Relaxed structures: Fm-3m Pd(110) on Pbcn W2C(101)

8 cells of Pd(110) on 2 of W2C(101), with [3-3-2] along [1-1-1]; the film is strained by +2.2% and −3.2% in the plane and +1.1% along its normal. The learned potential PET-MAD placed the film on the substrate, for up to three pairs of terminations. DFT then relaxed up to 6 Å on each side of the interface, with the rest of the substrate held and the rest of the film rigid, and the same atoms of each slab alone.

The interface (C28Pd72W56), relaxed in r2SCAN+rVV10:
156
Lattice="6.063 7.0081 0 -6.063 7.0081 0 0 0 38.4" pbc="T T F"
C -3.912 8.399 7.283
C 2.15 8.399 7.283
C 0.673 4.933 7.434
C 0.673 11.941 7.434
W 0.808 2.894 7.498
W 0.808 9.902 7.498
W -5.305 6.919 7.836
W 0.758 6.919 7.836
W -2.466 7.179 7.99
W 3.597 7.179 7.99
W -3.732 4.923 8.893
W 2.331 4.923 8.893
W -0.755 4.829 9.022
W -0.755 11.837 9.022
C -2.271 3.446 9.092
C -2.271 10.454 9.092
C -0.747 6.939 9.223
C 5.316 6.939 9.223
W -0.745 2.058 9.406
W -3.755 9.045 9.437
W 2.308 9.045 9.437
W -0.745 9.067 9.406
W -5.294 6.781 10.701
W -2.266 6.783 10.653
W 0.769 6.781 10.701
W 3.797 6.783 10.653
C 0.747 1.851 10.932
C -3.774 5.332 10.942
C 2.289 5.332 10.942
C 0.747 8.859 10.932
W 0.733 3.931 11.206
W 0.733 10.939 11.206
W -2.288 3.883 11.273
W -2.288 10.891 11.273
W -0.745 1.69 12.439
W -3.776 8.741 12.391
W -0.745 8.698 12.439
W 2.287 8.741 12.391
C -0.734 3.775 12.698
C -2.297 7.279 12.698
C 3.766 7.279 12.698
C -0.734 10.784 12.698
W -3.776 5.818 13.005
W 2.287 5.818 13.005
W -0.745 5.861 12.957
W -0.745 12.869 12.957
W -2.271 3.657 14.137
W 0.726 3.6 14.194
W -2.265 10.629 14.154
W 0.753 10.612 14.18
C 0.745 5.697 14.434
C -3.774 9.183 14.421
C 2.31 9.198 14.436
C 0.736 12.702 14.442
W -5.326 7.776 14.717
W 0.749 7.794 14.711
W 3.783 7.727 14.771
W -2.236 7.762 14.754
W -3.775 5.585 15.876
W -0.725 5.564 15.915
W 2.296 5.563 15.854
W -0.721 12.525 15.93
C -2.256 4.163 16.198
C -0.725 7.625 16.249
C 5.317 7.636 16.212
C -2.274 11.106 16.182
W -0.682 9.707 16.449
W -0.717 2.738 16.513
W -3.781 9.614 16.458
W 2.324 9.697 16.49
W 3.765 7.356 17.606
W -5.253 7.485 17.604
W -2.375 7.529 17.583
W 0.923 7.497 17.566
C 0.711 2.513 17.988
W 0.765 11.533 18.037
W 0.738 4.612 18.109
C 2.249 6.026 18.07
C -3.841 6.057 18.113
C 0.856 9.485 18.119
W 3.559 4.504 18.19
W -2.259 4.712 18.223
W 3.099 9.349 19.089
Pd -1.204 9.428 19.18
W -3.849 9.527 19.328
Pd -0.633 6.422 19.507
Pd 5.197 7.997 19.89
Pd -0.978 12.412 19.857
Pd -3.465 7.025 20.047
Pd -0.588 3.66 20.141
Pd 1.045 8.554 20.261
Pd 1.882 11.401 20.38
Pd 2.069 4.508 20.933
Pd 2.932 7.024 21.23
Pd 1.208 1.917 21.526
Pd -1.293 8.035 21.541
Pd -1.934 5.379 21.627
Pd 3.467 9.662 21.615
Pd -0.374 10.571 21.606
Pd 0.508 13.323 21.725
Pd 0.552 6.24 22.563
Pd 4.197 5.379 22.83
Pd -0.282 3.667 22.873
Pd 4.989 8.008 22.942
Pd 1.182 8.819 22.915
Pd -2.691 9.842 22.857
Pd -3.371 7.16 22.985
Pd 1.932 11.465 23.034
Pd 1.917 4.55 24.236
Pd 2.701 7.118 24.237
Pd 1.181 1.904 24.313
Pd -1.786 5.393 24.308
Pd -1.066 7.993 24.262
Pd 3.482 9.751 24.34
Pd -0.375 10.62 24.307
Pd 0.398 13.259 24.366
Pd -0.33 3.631 25.697
Pd 4.217 5.383 25.697
Pd 0.428 6.259 25.697
Pd -3.361 7.135 25.697
Pd 4.975 8.011 25.697
Pd 1.186 8.887 25.697
Pd -2.603 9.763 25.697
Pd 1.944 11.515 25.697
Pd 1.185 1.879 27.057
Pd 1.943 4.508 27.057
Pd -1.846 5.384 27.057
Pd 2.701 7.136 27.057
Pd -1.088 8.012 27.057
Pd 3.459 9.764 27.057
Pd -0.33 10.64 27.057
Pd 0.428 13.268 27.057
Pd -0.331 3.631 28.443
Pd 4.216 5.383 28.443
Pd 0.427 6.259 28.443
Pd -3.363 7.135 28.443
Pd 4.974 8.011 28.443
Pd 1.185 8.887 28.443
Pd -2.605 9.763 28.443
Pd 1.943 11.515 28.443
Pd 1.183 1.878 29.861
Pd 1.941 4.506 29.861
Pd -1.849 5.382 29.861
Pd 2.699 7.134 29.861
Pd -1.091 8.01 29.861
Pd 3.456 9.762 29.861
Pd -0.333 10.638 29.861
Pd 0.425 13.266 29.861
Pd -0.333 3.631 31.152
Pd 4.214 5.383 31.152
Pd 0.425 6.259 31.152
Pd -3.364 7.135 31.152
Pd 4.972 8.011 31.152
Pd 1.183 8.887 31.152
Pd -2.607 9.763 31.152
Pd 1.941 11.515 31.152

The strained slab of Fm-3m Pd(110) alone (Pd72), relaxed in r2SCAN+rVV10:
72
Lattice="6.063 7.0081 0 -6.063 7.0081 0 0 0 24" pbc="T T F"
Pd -0.292 3.662 6.542
Pd 4.258 5.414 6.542
Pd 0.467 6.289 6.542
Pd -3.32 7.167 6.541
Pd 5.014 8.042 6.542
Pd 1.226 8.917 6.542
Pd -2.562 9.795 6.541
Pd 1.985 11.545 6.541
Pd 1.225 1.908 7.815
Pd 1.982 4.535 7.815
Pd -1.808 5.412 7.816
Pd 2.739 7.163 7.816
Pd -1.049 8.04 7.815
Pd 3.497 9.791 7.817
Pd -0.29 10.668 7.815
Pd 0.468 13.297 7.814
Pd -0.294 3.656 9.241
Pd 4.254 5.409 9.241
Pd 0.463 6.284 9.241
Pd -3.326 7.161 9.241
Pd 5.011 8.037 9.241
Pd 1.221 8.912 9.241
Pd -2.567 9.789 9.24
Pd 1.978 11.54 9.241
Pd 1.22 1.902 10.618
Pd 1.978 4.53 10.618
Pd -1.812 5.406 10.619
Pd 2.736 7.158 10.619
Pd -1.055 8.034 10.619
Pd 3.493 9.786 10.619
Pd -0.296 10.662 10.619
Pd 0.462 13.291 10.619
Pd -0.297 3.653 12.006
Pd 4.25 5.405 12.006
Pd 0.461 6.281 12.006
Pd -3.328 7.157 12.006
Pd 5.008 8.033 12.006
Pd 1.219 8.909 12.006
Pd -2.571 9.785 12.006
Pd 1.977 11.537 12.006
Pd 1.218 1.902 13.366
Pd 1.976 4.53 13.366
Pd -1.813 5.406 13.366
Pd 2.734 7.158 13.366
Pd -1.055 8.034 13.366
Pd 3.492 9.786 13.366
Pd -0.298 10.662 13.366
Pd 0.46 13.29 13.366
Pd -0.298 3.653 14.753
Pd 4.249 5.405 14.753
Pd 0.46 6.281 14.753
Pd -3.33 7.157 14.753
Pd 5.007 8.033 14.753
Pd 1.218 8.909 14.753
Pd -2.572 9.785 14.753
Pd 1.976 11.537 14.753
Pd 1.216 1.9 16.17
Pd 1.974 4.528 16.17
Pd -1.816 5.404 16.17
Pd 2.731 7.156 16.17
Pd -1.058 8.032 16.17
Pd 3.489 9.784 16.17
Pd -0.3 10.66 16.17
Pd 0.458 13.288 16.17
Pd -0.3 3.653 17.461
Pd 4.247 5.405 17.461
Pd 0.458 6.281 17.461
Pd -3.331 7.157 17.461
Pd 5.005 8.033 17.461
Pd 1.216 8.909 17.461
Pd -2.574 9.785 17.461
Pd 1.974 11.537 17.461

The interface (C28Pd72W56), relaxed in r2SCAN+rVV10:
156
Lattice="6.063 7.0081 0 -6.063 7.0081 0 0 0 38.4" pbc="T T F"
C -3.91 8.512 7.374
C 2.153 8.512 7.374
W -2.263 2.775 7.521
W -2.263 9.783 7.521
W 0.66 2.984 7.601
C 0.709 5.002 7.595
W 0.66 9.992 7.601
C 0.709 12.01 7.595
W -5.207 6.998 8.032
W 0.856 6.998 8.032
W -2.429 7.194 8.149
W 3.634 7.194 8.149
W -3.751 4.924 9.018
W 2.312 4.924 9.018
W -0.75 4.869 9.158
W -0.75 11.877 9.158
C -2.292 3.426 9.413
C -0.736 6.933 9.394
C 5.327 6.933 9.394
C -2.292 10.434 9.413
W -0.71 2.012 9.647
W -0.71 9.02 9.647
W -3.815 8.975 9.694
W 2.248 8.975 9.694
W -2.285 6.793 10.849
W 3.778 6.793 10.849
W -5.303 6.766 10.887
W 0.76 6.766 10.887
C -3.768 5.332 11.114
C 2.295 5.332 11.114
C 0.743 1.848 11.179
C 0.743 8.856 11.179
W 0.746 3.945 11.404
W 0.746 10.954 11.404
W -2.277 3.887 11.451
W -2.278 10.895 11.451
W -0.745 1.69 12.638
W -3.776 8.741 12.591
W -0.745 8.698 12.638
W 2.287 8.741 12.591
C -0.734 3.775 12.897
C -2.297 7.279 12.897
C 3.766 7.279 12.897
C -0.734 10.784 12.897
W -3.776 5.818 13.204
W 2.287 5.818 13.204
W -0.745 5.861 13.156
W -0.745 12.869 13.156
W -2.287 3.635 14.335
W 0.734 3.608 14.393
W 0.728 10.614 14.387
W -2.28 10.669 14.356
C -3.776 9.216 14.649
C 2.29 9.202 14.639
C 0.745 12.709 14.647
C 0.734 5.696 14.65
W -5.324 7.792 14.912
W -2.274 7.769 14.926
W 0.754 7.779 14.886
W 3.79 7.739 14.966
W -3.754 5.621 16.077
W 2.291 5.568 16.091
W -0.744 5.542 16.154
W -0.725 12.563 16.152
C -2.299 4.138 16.363
C -0.741 7.631 16.375
C 5.314 7.634 16.445
C -2.261 11.147 16.45
W -0.733 2.717 16.588
W -0.718 9.709 16.606
W 2.313 2.675 16.711
W 2.284 9.654 16.688
W -2.418 7.499 17.627
W 0.857 7.5 17.711
W 3.724 7.447 17.812
W -5.201 7.506 17.788
C 0.746 2.548 18.178
C 0.594 9.544 18.214
W 0.76 11.65 18.172
W 0.74 4.598 18.305
C 2.268 6.026 18.293
W -2.485 4.476 18.417
C -3.793 6.056 18.369
W 3.84 4.743 18.498
Pd -0.961 2.277 19.345
Pd -0.897 6.282 19.395
Pd 2.242 9.173 19.4
Pd 2.333 2.773 19.588
Pd 5.491 6.384 19.805
Pd 1.619 6.479 20.222
Pd -3.285 7.16 20.151
Pd -0.101 10.488 20.194
Pd -2.61 3.897 20.842
Pd 0.167 4.225 21.055
Pd 3.692 4.872 21.184
Pd 3.657 7.792 21.186
Pd 0.653 1.387 21.375
Pd -1.893 9.214 21.43
Pd -4.674 5.448 21.5
Pd -0.677 6.964 21.772
Pd 1.283 8.763 22.045
Pd 2.126 3.25 22.741
Pd -1.407 2.483 22.815
Pd 1.575 5.952 22.79
Pd 5.324 6.607 22.801
Pd -3.248 7.529 22.848
Pd -0.173 10.915 22.832
Pd -2.238 5.097 22.974
Pd 3.048 7.661 24.111
Pd 2.227 10.212 24.102
Pd 0.697 1.472 24.212
Pd 0.023 4.171 24.18
Pd 3.722 4.96 24.157
Pd -4.626 5.782 24.226
Pd -1.622 9.302 24.189
Pd -0.72 6.81 24.291
Pd -1.553 2.354 25.593
Pd 2.236 3.23 25.593
Pd -2.311 4.982 25.593
Pd 1.479 5.858 25.593
Pd 5.268 6.734 25.593
Pd -3.069 7.61 25.593
Pd 0.721 8.486 25.593
Pd -0.037 11.114 25.593
Pd 0.721 1.478 26.953
Pd -0.037 4.107 26.953
Pd 3.753 4.983 26.953
Pd -4.584 5.859 26.953
Pd -0.794 6.735 26.953
Pd 2.995 7.611 26.953
Pd -1.552 9.363 26.953
Pd 2.237 10.239 26.953
Pd -1.552 2.354 28.34
Pd 2.238 3.23 28.34
Pd -2.309 4.982 28.34
Pd 1.48 5.858 28.34
Pd 5.269 6.734 28.34
Pd -3.067 7.61 28.34
Pd 0.722 8.486 28.34
Pd -0.036 11.114 28.34
Pd 0.724 1.477 29.757
Pd -0.034 4.105 29.757
Pd 3.755 4.981 29.757
Pd -4.581 5.857 29.757
Pd -0.792 6.733 29.757
Pd 2.997 7.609 29.757
Pd -1.55 9.361 29.757
Pd 2.24 10.237 29.757
Pd -1.55 2.354 31.048
Pd 2.24 3.23 31.048
Pd -2.308 4.982 31.048
Pd 1.482 5.858 31.048
Pd 5.271 6.734 31.048
Pd -3.066 7.61 31.048
Pd 0.724 8.486 31.048
Pd -0.034 11.114 31.048

The interface (C28Pd72W56), relaxed in r2SCAN+rVV10:
156
Lattice="6.063 7.0081 0 -6.063 7.0081 0 0 0 38.4" pbc="T T F"
W -3.498 5.11 7.182
W 2.565 5.11 7.182
W -2.323 2.931 7.986
C 0.723 5.04 8.02
C -3.831 8.544 7.974
C 2.232 8.544 7.974
W -2.323 9.939 7.986
C 0.723 12.048 8.02
W 0.682 2.938 8.086
W 0.682 9.946 8.086
W -5.189 7.06 8.581
W -2.441 7.09 8.564
W 0.874 7.06 8.581
W 3.622 7.09 8.564
W -0.675 4.824 9.609
W -0.675 11.832 9.609
W -3.773 4.843 9.673
W 2.29 4.843 9.673
C -0.771 6.902 9.885
C 5.292 6.902 9.885
C -2.245 3.395 9.953
C -2.245 10.403 9.953
W -0.689 1.988 10.165
W -0.689 8.996 10.165
W -3.78 8.96 10.254
W 2.283 8.96 10.254
W -5.323 6.759 11.401
W -2.284 6.801 11.368
W 0.74 6.759 11.401
W 3.779 6.801 11.368
C 0.743 1.841 11.703
C -3.765 5.354 11.719
C 2.298 5.354 11.719
C 0.743 8.849 11.703
W 0.746 3.939 11.949
W 0.746 10.947 11.949
W -2.27 3.882 11.992
W -2.27 10.89 11.992
W -3.776 8.741 13.13
W 2.287 8.741 13.13
W -0.745 1.69 13.178
W -0.745 8.698 13.178
C -0.734 3.775 13.437
C -2.297 7.279 13.437
C 3.766 7.279 13.437
C -0.734 10.784 13.437
W 2.294 5.825 13.738
W -0.746 5.864 13.686
W -0.749 12.878 13.703
W -3.794 5.829 13.768
W -2.328 3.676 14.849
W -2.328 10.67 14.844
W 0.713 3.618 14.94
W 0.706 10.632 14.953
C 0.744 5.712 15.171
C -3.788 9.204 15.19
C 2.276 9.213 15.185
C 0.7 12.708 15.234
W 0.714 7.818 15.439
W -5.337 7.788 15.456
W -2.273 7.754 15.472
W 3.815 7.793 15.485
W -0.755 5.529 16.639
W 2.327 5.577 16.609
W -3.792 5.568 16.692
W -0.75 12.518 16.753
C -2.293 11.139 16.922
C -2.279 4.121 16.962
C -0.763 7.61 16.96
C 5.283 7.608 16.98
W -0.756 2.712 17.145
W -3.717 9.649 17.245
W -0.802 9.723 17.202
W 2.318 9.68 17.232
W -2.44 7.468 18.206
W 0.819 7.536 18.274
W 3.578 7.52 18.253
W -5.268 7.552 18.335
C 0.722 2.579 18.647
W 0.866 4.654 18.605
C 0.679 9.642 18.569
C -3.917 5.908 18.808
C 2.362 6.019 18.783
Pd -2.133 4.701 19.043
W 0.574 11.666 19.023
Pd 4.117 5.249 19.865
Pd -2.556 9.55 19.852
Pd 1.865 9.228 20.11
Pd 5.031 7.777 20.303
Pd -0.297 3.244 20.37
Pd 0.367 6.276 20.474
Pd -3.37 6.906 20.505
Pd -0.344 10.456 21.287
Pd 2.009 4.359 21.45
Pd 0.428 12.946 21.413
Pd 2.723 7.045 21.544
Pd -1.164 7.947 21.62
Pd 1.282 1.694 21.719
Pd -1.752 5.209 21.722
Pd 3.642 9.66 21.811
Pd 4.279 5.248 22.864
Pd 1.197 8.797 22.884
Pd -2.567 9.689 22.948
Pd 1.943 11.381 22.904
Pd 5.09 7.828 23.026
Pd -0.164 3.515 23.079
Pd 0.508 6.166 23.069
Pd -3.313 6.973 23.103
Pd 2.787 7.044 24.345
Pd -0.28 10.518 24.315
Pd 1.268 1.754 24.443
Pd 2.068 4.417 24.371
Pd -1.779 5.247 24.418
Pd -1.034 7.917 24.387
Pd 3.504 9.652 24.421
Pd 0.486 13.111 24.365
Pd -0.26 3.516 25.785
Pd 4.287 5.268 25.785
Pd 0.498 6.144 25.785
Pd -3.291 7.02 25.785
Pd 5.045 7.896 25.785
Pd 1.256 8.772 25.785
Pd -2.533 9.648 25.785
Pd 2.014 11.4 25.785
Pd 1.255 1.765 27.145
Pd 2.013 4.393 27.145
Pd -1.776 5.269 27.145
Pd 2.771 7.021 27.145
Pd -1.018 7.897 27.145
Pd 3.529 9.649 27.145
Pd -0.26 10.525 27.145
Pd 0.498 13.153 27.145
Pd -0.261 3.516 28.531
Pd 4.286 5.268 28.531
Pd 0.497 6.144 28.531
Pd -3.292 7.02 28.531
Pd 5.044 7.896 28.531
Pd 1.255 8.772 28.531
Pd -2.535 9.648 28.531
Pd 2.013 11.4 28.531
Pd 1.253 1.763 29.949
Pd 2.011 4.391 29.949
Pd -1.779 5.267 29.949
Pd 2.769 7.019 29.949
Pd -1.021 7.895 29.949
Pd 3.526 9.647 29.949
Pd -0.263 10.523 29.949
Pd 0.495 13.151 29.949
Pd -0.263 3.516 31.24
Pd 4.284 5.268 31.24
Pd 0.495 6.144 31.24
Pd -3.294 7.02 31.24
Pd 5.042 7.896 31.24
Pd 1.253 8.772 31.24
Pd -2.536 9.648 31.24
Pd 2.011 11.4 31.24
